Relaxed crystal structures

Cu2Zn3(SO4)2(OH)6·4H2O (P-1), relaxed in r2SCAN+rVV10:
{"group": "P-1", "cell": {"a": 5.345, "b": 6.308, "c": 10.382, "alpha": 95.07, "beta": 89.3, "gamma": 90.4}, "sites": [["Cu", "1a", 0, 0, 0], ["Cu", "1c", 0, 0.5, 0], ["Zn", "1b", 0, 0, 0.5], ["Zn", "2i", 0.4902, 0.7502, 0.0066], ["H", "2i", 0.1069, 0.792, 0.1831], ["H", "2i", 0.1903, 0.3319, 0.6405], ["H", "2i", 0.2119, 0.6446, 0.4343], ["H", "2i", 0.3245, 0.5027, 0.8193], ["H", "2i", 0.3058, 0.9899, 0.8153], ["H", "2i", 0.3461, 0.7271, 0.5657], ["H", "2i", 0.4215, 0.1957, 0.5889], ["S", "2i", 0.2294, 0.2979, 0.2805], ["O", "2i", 0.0606, 0.4686, 0.3354], ["O", "2i", 0.1363, 0.7669, 0.091], ["O", "2i", 0.1558, 0.0916, 0.3279], ["O", "2i", 0.208, 0.2766, 0.1368], ["O", "2i", 0.2483, 0.1863, 0.6217], ["O", "2i", 0.2811, 0.7731, 0.4836], ["O", "2i", 0.3193, 0.4854, 0.9111], ["O", "2i", 0.321, 0.9949, 0.9083], ["O", "2i", 0.4908, 0.3537, 0.315]]}

ZnSeO3·H2O (P21/c), relaxed in r2SCAN+rVV10:
{"group": "P2_1/n", "cell": {"a": 4.745, "b": 12.712, "c": 5.664, "beta": 88.83}, "sites": [["Zn", "4e", 0.6113, 0.2307, 0.7415], ["Se", "4e", 0.0368, 0.4032, 0.7442], ["O", "4e", 0.3745, 0.3667, 0.7407], ["O", "4e", 0.8855, 0.3311, 0.9727], ["O", "4e", 0.89, 0.3278, 0.5234], ["O", "4e", 0.9108, 0.1107, 0.7449], ["H", "4e", 1.0139, 0.115, 0.8918], ["H", "4e", 0.054, 0.1202, 0.6195]]}

Zn(HSeO3)2·2H2O (P21/c), relaxed in r2SCAN+rVV10:
{"group": "P2_1/c", "cell": {"a": 5.652, "b": 7.256, "c": 8.445, "beta": 86.74}, "sites": [["Zn", "2a", 0, 0, 0], ["Se", "4e", 0.2734, 0.3395, 0.1543], ["O", "4e", -0.007, 0.2761, 0.1135], ["O", "4e", 0.2579, 0.3778, 0.3514], ["O", "4e", 0.2757, 0.5725, 0.0944], ["O", "4e", 0.2592, 0.9462, 0.1555], ["H", "4e", 0.1568, 0.6051, 1.0163], ["H", "4e", 0.1915, 0.8589, 0.2359], ["H", "4e", 0.4196, 0.9041, 0.1235]]}

ZnSeO3·H2O (Cc), relaxed in r2SCAN+rVV10:
{"group": "Cc", "cell": {"a": 4.722, "b": 12.996, "c": 5.664, "beta": 88.55}, "sites": [["Zn", "4a", 0.6113, 0.2313, 0.7415], ["Se", "4a", 0.0348, 0.4003, 0.745], ["O", "4a", 0.375, 0.3659, 0.7409], ["O", "4a", 0.8848, 0.329, 0.9741], ["O", "4a", 0.891, 0.3255, 0.5248], ["O", "4a", 0.9108, 0.1131, 0.7456], ["H", "4a", 0.0065, 0.1157, 0.8961], ["H", "4a", 0.0609, 0.1238, 0.6251]]}

Zn3Se3·8H2O (Imm2), relaxed in r2SCAN+rVV10:
{"group": "Imm2", "cell": {"a": 4.092, "b": 29.201, "c": 5.932}, "sites": [["Zn", "2a", 0, 0, 0], ["Se", "2b", 0.5, 0, 0.2436], ["Zn", "4d", 0.5, 0.0593, 0.5367], ["Se", "4d", 0, 0.0669, 0.7531], ["O", "4d", 0.5, 0.1242, 0.3878], ["O", "4d", 0, 0.1425, 0.1321], ["O", "4d", 0.5, 0.2032, 0.6312], ["O", "4d", 0, 0.22, 0.8991], ["H", "8e", 0.3068, 0.13, 0.2891], ["H", "4d", 0, 0.1199, 0.006], ["H", "4d", 0, 0.173, 0.0576], ["H", "4d", 0.5, 0.1738, 0.5496], ["H", "4d", 0.5, 0.2287, 0.5212], ["H", "8e", 0.1905, 0.2138, 0.8002]]}

Zn3Se3·8H2O (P21), relaxed in r2SCAN+rVV10:
{"group": "P2_1", "cell": {"a": 6.695, "b": 6.474, "c": 13.814, "beta": 90.85}, "sites": [["Zn", "2a", 0.8327, 0, -0.001], ["Se", "2a", 0.8171, 0.3821, -0.0005], ["Zn", "2a", 0.3758, 0.0305, 0.1316], ["Zn", "2a", 0.6296, 0.5339, 0.1305], ["Se", "2a", 0.3024, 0.3903, 0.1578], ["Se", "2a", 0.709, 0.8929, 0.1562], ["O", "2a", 0.28, 0.8919, 0.2634], ["O", "2a", 0.7796, 0.3878, 0.2509], ["O", "2a", 0.9935, 0.6632, 0.3666], ["O", "2a", 0.9972, 0.1513, 0.3838], ["O", "2a", 0.5104, 0.167, 0.3736], ["O", "2a", 0.4814, 0.6189, 0.3755], ["O", "2a", 0.2431, 0.9024, 0.5005], ["O", "2a", 0.2588, 0.3966, 0.5092], ["H", "2a", 0.155, 0.8244, 0.2814], ["H", "2a", 0.3832, 0.7929, 0.2829], ["H", "2a", 0.8879, 0.3019, 0.228], ["H", "2a", 0.6891, 0.2961, 0.2866], ["H", "2a", 0.0767, 0.571, 0.4056], ["H", "2a", 0.9138, 0.5709, 0.3251], ["H", "2a", 0.0833, 0.0613, 0.4235], ["H", "2a", 0.9202, 0.0548, 0.345], ["H", "2a", 0.5848, 0.0646, 0.4125], ["H", "2a", 0.4118, 0.0877, 0.3364], ["H", "2a", 0.5845, 0.5514, 0.4153], ["H", "2a", 0.417, 0.5045, 0.342], ["H", "2a", 0.16, 0.8116, 0.5405], ["H", "2a", 0.3209, 0.8075, 0.4611], ["H", "2a", 0.1775, 0.3042, 0.5485], ["H", "2a", 0.3375, 0.3073, 0.4676]]}

Zn2(Se2)2·11H2O (P21), relaxed in r2SCAN+rVV10:
{"group": "P2_1", "cell": {"a": 6.633, "b": 5.81, "c": 23.633, "beta": 91.01}, "sites": [["Zn", "2a", -0.0764, -0.0026, 0.0539], ["Zn", "2a", 0.5837, 0.5, 0.0531], ["Se", "2a", 0.6003, 0.8845, 0.1004], ["Se", "2a", 0.9102, 0.3792, 0.0998], ["Se", "2a", 0.1148, 0.632, 0.0468], ["Se", "2a", 0.3889, 0.1346, 0.0467], ["O", "2a", 0.0383, 0.876, 0.1766], ["O", "2a", 0.4994, 0.3894, 0.1802], ["O", "2a", 0.7388, 0.6874, 0.2377], ["O", "2a", 0.2203, 0.1869, 0.2432], ["O", "2a", -0.0188, 0.4435, 0.3071], ["O", "2a", 0.4917, 0.9389, 0.3036], ["O", "2a", 0.7379, 0.1875, 0.3711], ["O", "2a", 0.246, 0.6908, 0.369], ["O", "2a", -0.0017, 0.939, 0.4344], ["O", "2a", 0.4936, 0.4394, 0.4357], ["O", "2a", 0.2476, 0.1892, 0.5007], ["H", "2a", 0.926, 0.8017, 0.1968], ["H", "2a", 0.1276, 0.7528, 0.1661], ["H", "2a", 0.3856, 0.3293, 0.2024], ["H", "2a", 0.568, 0.2508, 0.1687], ["H", "2a", 0.6549, 0.576, 0.2162], ["H", "2a", 0.824, 0.5938, 0.2638], ["H", "2a", 0.1505, 0.0744, 0.2183], ["H", "2a", 0.3175, 0.0952, 0.2661], ["H", "2a", 0.8936, 0.3453, 0.3304], ["H", "2a", 0.0629, 0.3388, 0.2836], ["H", "2a", 0.4065, 0.8361, 0.3264], ["H", "2a", 0.5761, 0.8414, 0.2792], ["H", "2a", 0.6523, 0.087, 0.3469], ["H", "2a", 0.8299, 0.0875, 0.3935], ["H", "2a", 0.1532, 0.5907, 0.3469], ["H", "2a", 0.3329, 0.5901, 0.3928], ["H", "2a", 0.9127, 0.8369, 0.4573], ["H", "2a", 0.0857, 0.8405, 0.4111], ["H", "2a", 0.4065, 0.3407, 0.459], ["H", "2a", 0.5789, 0.3368, 0.4128], ["H", "2a", 0.1601, 0.0887, 0.4771], ["H", "2a", 0.3386, 0.0889, 0.5234]]}

ZnSe2·5H2O (P21), relaxed in r2SCAN+rVV10:
{"group": "P2_1", "cell": {"a": 6.975, "b": 5.78, "c": 17.584, "beta": 79.64}, "sites": [["Zn", "2a", 0.8721, 0, 0.0654], ["Zn", "2a", 0.5699, 0.4958, 0.0651], ["Se", "2a", 0.5411, 0.8765, 0.1333], ["Se", "2a", 0.8381, 0.3779, 0.1354], ["Se", "2a", 0.073, 0.6436, 0.0699], ["Se", "2a", 0.362, 0.1423, 0.07], ["O", "2a", 0.1002, 0.1713, 0.2895], ["O", "2a", 0.0901, 0.6732, 0.2892], ["O", "2a", 0.5815, 0.1803, 0.2962], ["O", "2a", 0.5894, 0.6757, 0.2991], ["O", "2a", 0.2913, 0.4309, 0.3989], ["O", "2a", 0.294, 0.9291, 0.3983], ["O", "2a", 0.8002, 0.4299, 0.3976], ["O", "2a", 0.7995, 0.9339, 0.3968], ["O", "2a", 0.0009, 0.1813, 0.5001], ["O", "2a", 0.4995, 0.1809, 0.5001], ["H", "2a", 0.1715, 0.0983, 0.3261], ["H", "2a", 1.0673, 0.0389, 0.2608], ["H", "2a", 0.1654, 0.5994, 0.3243], ["H", "2a", 1.0516, 0.5422, 0.2613], ["H", "2a", 0.6624, 0.097, 0.3272], ["H", "2a", 0.5341, 0.0578, 0.267], ["H", "2a", 0.6702, 0.5979, 0.3315], ["H", "2a", 0.5446, 0.5456, 0.2727], ["H", "2a", 0.1978, 0.3301, 0.4316], ["H", "2a", 0.3832, 0.3265, 0.3673], ["H", "2a", 0.2004, 0.8277, 0.4306], ["H", "2a", 0.3873, 0.8252, 0.367], ["H", "2a", 0.7058, 0.3288, 0.4296], ["H", "2a", 0.8888, 0.3264, 0.3642], ["H", "2a", 0.7062, 0.8325, 0.4291], ["H", "2a", 0.8883, 0.8311, 0.3632], ["H", "2a", 0.063, 0.0783, 0.5326], ["H", "2a", 0.9386, 0.079, 0.4675], ["H", "2a", 0.5641, 0.0784, 0.5319], ["H", "2a", 0.4353, 0.0782, 0.4681]]}

Zn3Se3·8H2O (P21), relaxed in r2SCAN+rVV10:
{"group": "P2_1", "cell": {"a": 4, "b": 5.767, "c": 28.127, "beta": 102.2}, "sites": [["Zn", "2a", 0.3032, 0.4681, 0.0358], ["Se", "2a", 0.8033, 0.7162, 0.0359], ["Zn", "2a", 0.9108, -0.0339, 0.1082], ["Se", "2a", 0.41, 0.2145, 0.1077], ["Zn", "2a", 0.5058, 0.5, 0.1721], ["Se", "2a", 1.0185, 0.7272, 0.1807], ["O", "2a", 0.6078, 0.3498, 0.2416], ["O", "2a", 1.1472, 0.0825, 0.2676], ["O", "2a", 0.866, 0.6604, 0.3153], ["O", "2a", 0.3616, 0.4119, 0.3781], ["O", "2a", 0.5111, 0.9367, 0.3582], ["O", "2a", 1.0179, 0.1454, 0.4288], ["O", "2a", 0.9005, 0.6457, 0.4419], ["O", "2a", 0.4478, 0.4184, 0.5082], ["H", "2a", 0.4217, 0.2541, 0.25], ["H", "2a", -0.1886, 0.2479, 0.2501], ["H", "2a", 0.2254, 0.0133, 0.2998], ["H", "2a", 1.1075, -0.0482, 0.2439], ["H", "2a", 0.0333, 0.5575, 0.3354], ["H", "2a", 0.7543, 0.569, 0.287], ["H", "2a", 0.2316, 0.3174, 0.3976], ["H", "2a", 0.4632, 0.294, 0.3611], ["H", "2a", 0.3667, 0.8442, 0.3743], ["H", "2a", 0.6404, 0.8207, 0.3424], ["H", "2a", 0.1799, 0.0412, 0.4494], ["H", "2a", 0.8519, 0.0463, 0.4076], ["H", "2a", 0.0708, 0.5453, 0.4618], ["H", "2a", 0.7383, 0.5431, 0.421], ["H", "2a", 0.3189, 0.3148, 0.5262], ["H", "2a", 0.5578, 0.3115, 0.4899]]}

Zn3Se3·8H2O (P21), relaxed in r2SCAN:
{"group": "P2_1", "cell": {"a": 4.07, "b": 5.76, "c": 28.983, "beta": 93.13}, "sites": [["Zn", "2a", 0.186, 0, 0.3352], ["Zn", "2a", 0.2366, 0.9672, 0.4656], ["Zn", "2a", 0.2899, 0.9659, 0.6027], ["O", "2a", 0.0849, 0.2452, 0.8756], ["O", "2a", 0.0977, 0.7758, 0.9902], ["O", "2a", 0.1332, 0.0732, 0.1829], ["O", "2a", 0.1598, 0.8536, 0.2684], ["O", "2a", 0.3495, 0.0859, 0.7528], ["O", "2a", 0.3728, 0.8594, 0.8344], ["O", "2a", 0.3153, 0.4889, 0.0757], ["O", "2a", 0.4693, 0.4985, 0.9407], ["H", "2a", 0.0358, 0.2534, 0.7383], ["H", "2a", 0.0366, 0.1664, 0.994], ["H", "2a", 0.1805, 0.7564, 0.8284], ["H", "2a", 0.0733, 0.9417, 0.1621], ["H", "2a", 0.0726, 0.6544, 0.1066], ["H", "2a", 0.2192, 0.1271, 0.8618], ["H", "2a", 0.1449, 0.0118, 0.2146], ["H", "2a", 0.2385, 0.6736, 0.9718], ["H", "2a", 0.1867, 0.3931, 0.0533], ["H", "2a", 0.3395, 0.9595, 0.7293], ["H", "2a", 0.3618, 0.0087, 0.7833], ["H", "2a", 0.3467, 0.3979, 0.9187], ["H", "2a", 0.3493, 0.7523, 0.2617], ["H", "2a", 0.3902, 0.8968, 0.04], ["H", "2a", 0.4383, 0.2556, 0.1701], ["H", "2a", 0.5621, 0.8803, 0.9047], ["Se", "2a", 0.2099, 0.7122, 0.3969], ["Se", "2a", 0.2632, 0.7135, 0.5339], ["Se", "2a", 0.3166, 0.7227, 0.6714]]}

Zn2CoSe3·8H2O (P21), relaxed in r2SCAN+rVV10:
{"group": "P2_1", "cell": {"a": 4.009, "b": 5.739, "c": 28.165, "beta": 91.99}, "sites": [["Zn", "2a", 0.2094, 0, 0.3334], ["Co", "2a", 0.2417, 0.9649, 0.466], ["Zn", "2a", 0.2751, 0.9651, 0.6029], ["O", "2a", 0.0354, 0.249, 0.8806], ["O", "2a", 0.0664, 0.7852, 0.9933], ["O", "2a", 0.1854, 0.0744, 0.1787], ["O", "2a", 0.1924, 0.8535, 0.2653], ["O", "2a", 0.3145, 0.0856, 0.7577], ["O", "2a", 0.3206, 0.8588, 0.8408], ["O", "2a", 0.3818, 0.5002, 0.0686], ["O", "2a", 0.454, 0.5116, 0.9408], ["H", "2a", 0.0055, 0.2534, 0.7421], ["H", "2a", 0.069, 0.1781, 0.9892], ["H", "2a", 0.1249, 0.7568, 0.834], ["H", "2a", 0.1235, 0.9421, 0.1574], ["H", "2a", 0.1305, 0.6622, 0.1007], ["H", "2a", 0.1681, 0.1262, 0.8665], ["H", "2a", 0.1902, 0.0141, 0.2114], ["H", "2a", 0.2088, 0.681, 0.9743], ["H", "2a", 0.238, 0.4068, 0.047], ["H", "2a", 0.3073, 0.9586, 0.7335], ["H", "2a", 0.3213, 0.0081, 0.7892], ["H", "2a", 0.3195, 0.4058, 0.9207], ["H", "2a", 0.3851, 0.7514, 0.2579], ["H", "2a", 0.3926, 0.9137, 0.0405], ["H", "2a", 0.4881, 0.2532, 0.1644], ["H", "2a", 0.5057, 0.887, 0.911], ["Se", "2a", 0.2249, 0.7152, 0.3971], ["Se", "2a", 0.258, 0.7074, 0.533], ["Se", "2a", 0.2924, 0.7271, 0.674]]}

Zn2CoSe3·8H2O (Pmn21), relaxed in r2SCAN+rVV10:
{"group": "Pmn2_1", "cell": {"a": 4.077, "b": 29.797, "c": 5.816}, "sites": [["Co", "2a", 0.5, 0.032, 0.5], ["Se", "2a", 0, 0.0306, 0.7394], ["Zn", "2a", 0, 0.0958, 0.0016], ["Se", "2a", 0.5, 0.0968, 0.2474], ["Zn", "2a", 0.5, 0.1556, 0.5383], ["Se", "2a", 0, 0.162, 0.7575], ["O", "2a", 0.5, 0.2202, 0.3943], ["O", "2a", 0, 0.2372, 0.1337], ["O", "2a", 0.5, 0.2997, 0.6253], ["O", "2a", 0, 0.313, 0.901], ["O", "2a", 0.5, 0.3781, 0.4116], ["O", "2a", 0, 0.3883, 0.1335], ["O", "2a", 0.5, 0.4569, 0.6305], ["O", "2a", 0, 0.4659, 0.9092], ["H", "4b", 0.3061, 0.2255, 0.2928], ["H", "2a", 0, 0.2146, 0.0071], ["H", "2a", 0, 0.2669, 0.0559], ["H", "2a", 0.5, 0.2711, 0.5398], ["H", "2a", 0.5, 0.3258, 0.5198], ["H", "4b", 0.1915, 0.308, 0.7987], ["H", "4b", 0.3085, 0.3816, 0.3074], ["H", "2a", 0, 0.3626, 0.0254], ["H", "2a", 0, 0.4169, 0.0462], ["H", "2a", 0.5, 0.4285, 0.5423], ["H", "2a", 0.5, 0.4833, 0.526], ["H", "4b", 0.1917, 0.4628, 0.8048]]}

Zn2CoSe3·8H2O (P21), relaxed in r2SCAN+rVV10:
{"group": "P2_1", "cell": {"a": 4.081, "b": 5.723, "c": 30.265, "beta": 89.9}, "sites": [["Co", "2a", 0.2495, 0.5, 0.0316], ["Se", "2a", 0.7496, 0.7396, 0.0305], ["Zn", "2a", 0.7486, 0.001, 0.0952], ["Se", "2a", 0.2486, 0.2478, 0.0956], ["Zn", "2a", 0.2478, 0.5369, 0.1545], ["Se", "2a", 0.7477, 0.7588, 0.161], ["O", "2a", 0.247, 0.3914, 0.2179], ["O", "2a", 0.7464, 0.1295, 0.237], ["O", "2a", 0.2654, 0.6044, 0.2987], ["O", "2a", 0.7649, 0.8859, 0.3111], ["O", "2a", 0.2332, 0.3938, 0.3778], ["O", "2a", 0.7337, 0.1099, 0.3879], ["O", "2a", 0.2697, 0.6067, 0.4564], ["O", "2a", 0.7693, 0.8911, 0.4655], ["H", "2a", 0.0523, 0.2907, 0.2241], ["H", "2a", 0.4392, 0.2885, 0.224], ["H", "2a", 0.7472, 0.001, 0.2147], ["H", "2a", 0.7521, 0.0523, 0.2663], ["H", "2a", 0.2624, 0.5403, 0.2685], ["H", "2a", 0.4606, 0.7071, 0.3014], ["H", "2a", 0.9615, 0.785, 0.308], ["H", "2a", 0.7627, 0.9545, 0.341], ["H", "2a", 0.2386, 0.4597, 0.3477], ["H", "2a", 0.0372, 0.2914, 0.3802], ["H", "2a", 0.738, 0.0405, 0.4178], ["H", "2a", 0.5371, 0.2114, 0.3856], ["H", "2a", 0.2639, 0.5387, 0.4265], ["H", "2a", 0.466, 0.7089, 0.4584], ["H", "2a", 0.9659, 0.7892, 0.4635], ["H", "2a", 0.7629, 0.9603, 0.4954]]}
